Relaxed structures from a DFT study of one Sr atom on free-standing pristine monolayer h-BN

They can include metastable forms and reference structures, such as a clean host or a free molecule. Learned potentials proposed many of the starting structures, and made any amorphous part.

A slab (B36N36Sr), relaxed in r2SCAN+rVV10:
73
Lattice="14.9964 0 0 -7.4982 12.9873 0 0 0 14" pbc="T T F"
N 1.264 0.713 5.267
N 3.764 0.713 5.3
N 6.263 0.713 5.316
N 8.762 0.714 5.306
N 11.262 0.713 5.275
N 13.761 0.713 5.286
B 0.02 1.438 5.259
B 2.517 1.436 5.285
B 5.014 1.435 5.311
B 7.512 1.435 5.313
B 10.01 1.436 5.291
B 12.506 1.438 5.265
N 0.015 2.878 5.254
N 2.514 2.878 5.283
N 5.013 2.878 5.307
N 7.513 2.878 5.307
N 10.012 2.878 5.285
N 12.511 2.878 5.257
B -1.235 3.601 5.254
B 1.266 3.601 5.267
B 3.765 3.6 5.293
B 6.263 3.6 5.304
B 8.761 3.6 5.292
B 11.26 3.601 5.268
N -1.235 5.042 5.25
N 1.264 5.042 5.263
N 3.764 5.042 5.283
N 6.263 5.042 5.289
N 8.762 5.042 5.278
N 11.262 5.042 5.259
B -2.485 5.764 5.253
B 0.015 5.764 5.256
B 2.514 5.764 5.271
B 5.014 5.764 5.282
B 7.513 5.764 5.279
B 10.012 5.764 5.265
N -2.485 7.207 5.253
N 0.015 7.207 5.257
N 2.514 7.207 5.267
N 5.013 7.207 5.271
N 7.513 7.207 5.267
N 10.012 7.207 5.258
B -3.735 7.928 5.258
B -1.235 7.928 5.26
B 1.264 7.928 5.266
B 3.764 7.928 5.27
B 6.263 7.927 5.267
B 8.762 7.928 5.262
N -3.735 9.371 5.265
N -1.235 9.371 5.272
N 1.264 9.371 5.274
N 3.764 9.371 5.269
N 6.263 9.371 5.26
N 8.762 9.371 5.26
B -4.984 10.092 5.267
B -2.485 10.093 5.278
B 0.014 10.093 5.282
B 2.514 10.092 5.278
B 5.013 10.09 5.265
B 7.513 10.09 5.26
N -4.985 11.536 5.274
N -2.485 11.536 5.294
N 0.015 11.536 5.299
N 2.514 11.536 5.285
N 5.013 11.536 5.26
N 7.513 11.536 5.255
B -6.232 12.256 5.266
B -3.734 12.258 5.292
B -1.235 12.258 5.306
B 1.264 12.258 5.299
B 3.762 12.257 5.275
B 6.263 12.252 5.257
Sr 13.853 0.621 8.75

A slab (B36N36Sr), relaxed in r2SCAN+rVV10:
73
Lattice="14.9964 0 0 -7.4982 12.9873 0 0 0 14" pbc="T T F"
N 1.247 0.722 5.262
N 3.747 0.722 5.281
N 6.246 0.722 5.287
N 8.745 0.722 5.277
N 11.244 0.722 5.256
N 13.744 0.722 5.281
B 0.003 1.446 5.259
B 2.499 1.445 5.275
B 4.997 1.444 5.287
B 7.495 1.444 5.285
B 9.992 1.445 5.269
B 12.489 1.447 5.253
N -0.002 2.887 5.26
N 2.497 2.887 5.277
N 4.996 2.887 5.288
N 7.495 2.887 5.286
N 9.995 2.887 5.272
N 12.494 2.887 5.256
B -1.252 3.61 5.264
B 1.25 3.61 5.274
B 3.747 3.609 5.286
B 6.246 3.608 5.289
B 8.744 3.609 5.283
B 11.242 3.61 5.27
N -1.252 5.051 5.274
N 1.247 5.051 5.28
N 3.747 5.051 5.288
N 6.246 5.051 5.29
N 8.745 5.051 5.286
N 11.244 5.051 5.278
B -2.502 5.773 5.281
B -0.002 5.773 5.282
B 2.497 5.773 5.287
B 4.996 5.773 5.29
B 7.495 5.773 5.29
B 9.994 5.773 5.285
N -2.502 7.215 5.287
N -0.003 7.215 5.287
N 2.497 7.216 5.288
N 4.996 7.215 5.288
N 7.496 7.215 5.288
N 9.995 7.216 5.288
B -3.752 7.937 5.289
B -1.252 7.937 5.289
B 1.247 7.937 5.288
B 3.747 7.937 5.287
B 6.246 7.936 5.286
B 8.745 7.937 5.287
N -3.752 9.38 5.288
N -1.252 9.38 5.29
N 1.247 9.38 5.287
N 3.747 9.38 5.28
N 6.246 9.38 5.278
N 8.745 9.38 5.282
B -5.001 10.101 5.284
B -2.502 10.102 5.29
B -0.003 10.102 5.288
B 2.497 10.101 5.281
B 4.996 10.099 5.274
B 7.496 10.099 5.275
N -5.002 11.545 5.278
N -2.502 11.545 5.288
N -0.003 11.545 5.286
N 2.497 11.545 5.273
N 4.996 11.544 5.26
N 7.495 11.544 5.262
B -6.25 12.265 5.268
B -3.751 12.266 5.284
B -1.252 12.266 5.288
B 1.246 12.266 5.28
B 3.745 12.265 5.264
B 6.246 12.26 5.259
Sr 13.628 0.795 8.747

A slab (B36N36Sr), relaxed in r2SCAN+rVV10:
73
Lattice="14.9964 0 0 -7.4982 12.9873 0 0 0 14" pbc="T T F"
N 1.247 0.702 5.253
N 3.747 0.702 5.256
N 6.246 0.702 5.264
N 8.746 0.702 5.274
N 11.245 0.702 5.276
N 13.745 0.702 5.263
B -0.002 1.417 5.259
B 2.499 1.422 5.255
B 4.997 1.424 5.262
B 7.496 1.424 5.272
B 9.995 1.424 5.278
B 12.493 1.423 5.271
N -0.002 2.866 5.287
N 2.497 2.867 5.253
N 4.997 2.867 5.265
N 7.496 2.867 5.276
N 9.995 2.867 5.279
N 12.495 2.867 5.268
B -1.257 3.591 5.265
B 1.253 3.591 5.256
B 3.75 3.589 5.263
B 6.247 3.588 5.274
B 8.745 3.588 5.281
B 11.243 3.589 5.277
N -1.252 5.031 5.263
N 1.248 5.031 5.258
N 3.747 5.031 5.269
N 6.246 5.031 5.278
N 8.746 5.031 5.282
N 11.245 5.031 5.277
B -2.504 5.754 5.272
B -0.002 5.755 5.264
B 2.5 5.754 5.267
B 4.998 5.753 5.277
B 7.496 5.753 5.282
B 9.994 5.753 5.281
N -2.502 7.196 5.27
N -0.002 7.195 5.266
N 2.498 7.196 5.271
N 4.997 7.196 5.28
N 7.496 7.196 5.282
N 9.995 7.196 5.278
B -3.752 7.917 5.273
B -1.252 7.917 5.268
B 1.248 7.917 5.27
B 3.748 7.917 5.278
B 6.247 7.917 5.282
B 8.746 7.917 5.279
N -3.751 9.36 5.267
N -1.252 9.36 5.264
N 1.248 9.36 5.27
N 3.747 9.36 5.278
N 6.246 9.36 5.28
N 8.746 9.36 5.274
B -5.001 10.081 5.268
B -2.502 10.082 5.264
B -0.002 10.082 5.267
B 2.497 10.082 5.275
B 4.997 10.081 5.28
B 7.496 10.081 5.276
N -5.001 11.524 5.261
N -2.502 11.525 5.26
N -0.002 11.525 5.265
N 2.497 11.525 5.275
N 4.997 11.524 5.276
N 7.496 11.524 5.269
B -6.251 12.243 5.263
B -3.751 12.246 5.259
B -1.252 12.246 5.263
B 1.248 12.246 5.272
B 3.747 12.246 5.277
B 6.246 12.243 5.271
Sr 0.061 2.857 8.747

A slab (B36N36Sr), relaxed in r2SCAN+rVV10:
73
Lattice="14.9964 0 0 -7.4982 12.9873 0 0 0 14" pbc="T T F"
N 1.239 0.727 5.29
N 3.738 0.727 5.27
N 6.238 0.727 5.293
N 8.737 0.727 5.299
N 11.236 0.727 5.287
N 13.736 0.727 5.265
B 4.991 1.45 5.285
B 7.488 1.449 5.298
B 9.986 1.449 5.295
B 12.484 1.45 5.278
B -0.016 1.452 5.265
B 2.494 1.452 5.265
N -0.011 2.892 5.265
N 2.489 2.892 5.267
N 4.988 2.892 5.287
N 7.487 2.892 5.298
N 9.987 2.892 5.295
N 12.486 2.892 5.28
B -1.263 3.615 5.278
B 1.239 3.615 5.273
B 3.741 3.615 5.282
B 6.239 3.614 5.296
B 8.737 3.613 5.299
B 11.235 3.614 5.291
N -1.261 5.056 5.286
N 1.239 5.056 5.283
N 3.739 5.056 5.29
N 6.238 5.056 5.298
N 8.737 5.056 5.3
N 11.236 5.056 5.294
B -2.511 5.778 5.294
B -0.011 5.778 5.291
B 2.489 5.778 5.292
B 4.989 5.778 5.297
B 7.488 5.778 5.3
B 9.987 5.778 5.298
N -2.51 7.221 5.298
N -0.011 7.221 5.299
N 2.489 7.221 5.299
N 4.988 7.221 5.299
N 7.487 7.221 5.298
N 9.987 7.221 5.298
B -3.76 7.941 5.298
B -1.261 7.942 5.301
B 1.239 7.942 5.302
B 3.738 7.942 5.3
B 6.238 7.942 5.297
B 8.737 7.941 5.296
N -3.76 9.385 5.293
N -1.261 9.385 5.302
N 1.239 9.385 5.304
N 3.738 9.385 5.299
N 6.238 9.385 5.29
N 8.737 9.385 5.286
B -5.01 10.104 5.284
B -2.51 10.106 5.296
B -0.011 10.107 5.304
B 2.489 10.107 5.302
B 4.988 10.106 5.292
B 7.487 10.104 5.282
N -5.01 11.55 5.27
N -2.51 11.55 5.289
N -0.011 11.55 5.302
N 2.489 11.55 5.299
N 4.988 11.55 5.283
N 7.487 11.55 5.266
B -6.26 12.265 5.265
B -3.758 12.27 5.277
B -1.26 12.272 5.296
B 1.239 12.271 5.301
B 3.738 12.272 5.291
B 6.236 12.27 5.273
Sr 1.312 0.687 8.735

A slab (B36N36Sr), relaxed in r2SCAN+rVV10:
73
Lattice="14.9964 0 0 -7.4982 12.9873 0 0 0 14" pbc="T T F"
Sr 8.843 10.633 5.228
N 1.247 0.724 8.744
N 3.747 0.724 8.738
N 6.246 0.724 8.73
N 8.746 0.724 8.721
N 11.245 0.724 8.717
N 13.744 0.724 8.725
B -0.003 1.447 8.727
B 2.498 1.447 8.734
B 4.997 1.446 8.732
B 7.496 1.446 8.729
B 9.995 1.446 8.723
B 12.494 1.446 8.72
N -0.002 2.889 8.719
N 2.497 2.889 8.723
N 4.997 2.889 8.732
N 7.496 2.889 8.737
N 9.995 2.889 8.733
N 12.495 2.889 8.723
B -1.252 3.61 8.719
B 1.247 3.61 8.716
B 3.747 3.61 8.724
B 6.246 3.61 8.736
B 8.746 3.61 8.74
B 11.245 3.61 8.731
N -1.252 5.053 8.719
N 1.247 5.053 8.711
N 3.747 5.053 8.72
N 6.246 5.053 8.74
N 8.746 5.053 8.749
N 11.245 5.053 8.739
B -2.502 5.774 8.731
B -0.002 5.775 8.712
B 2.497 5.775 8.712
B 4.997 5.774 8.729
B 7.496 5.773 8.748
B 9.995 5.773 8.749
N -2.502 7.218 8.737
N -0.002 7.218 8.711
N 2.497 7.218 8.708
N 4.997 7.218 8.73
B -1.252 7.939 8.724
B 1.247 7.939 8.706
B 3.747 7.939 8.716
B 6.246 7.938 8.744
N -1.252 9.383 8.726
N 1.247 9.383 8.705
N 3.747 9.383 8.714
B -2.5 10.104 8.742
B -0.002 10.104 8.714
B 2.497 10.104 8.707
B 4.995 10.104 8.727
N -2.502 11.547 8.74
N -0.002 11.547 8.717
N 2.497 11.547 8.708
N 4.996 11.547 8.723
N 7.496 11.547 8.748
B -3.748 12.271 8.743
B -1.251 12.269 8.727
B 1.247 12.269 8.713
B 3.746 12.269 8.714
B 6.243 12.27 8.73
N 7.496 7.218 8.755
N 9.995 7.218 8.759
B -3.751 7.938 8.753
B 8.746 7.935 8.759
N -3.751 9.382 8.765
N 6.246 9.382 8.751
N 8.746 9.383 8.76
B -4.998 10.103 8.772
B 7.492 10.103 8.763
N -5.002 11.546 8.755
B -6.251 12.272 8.756
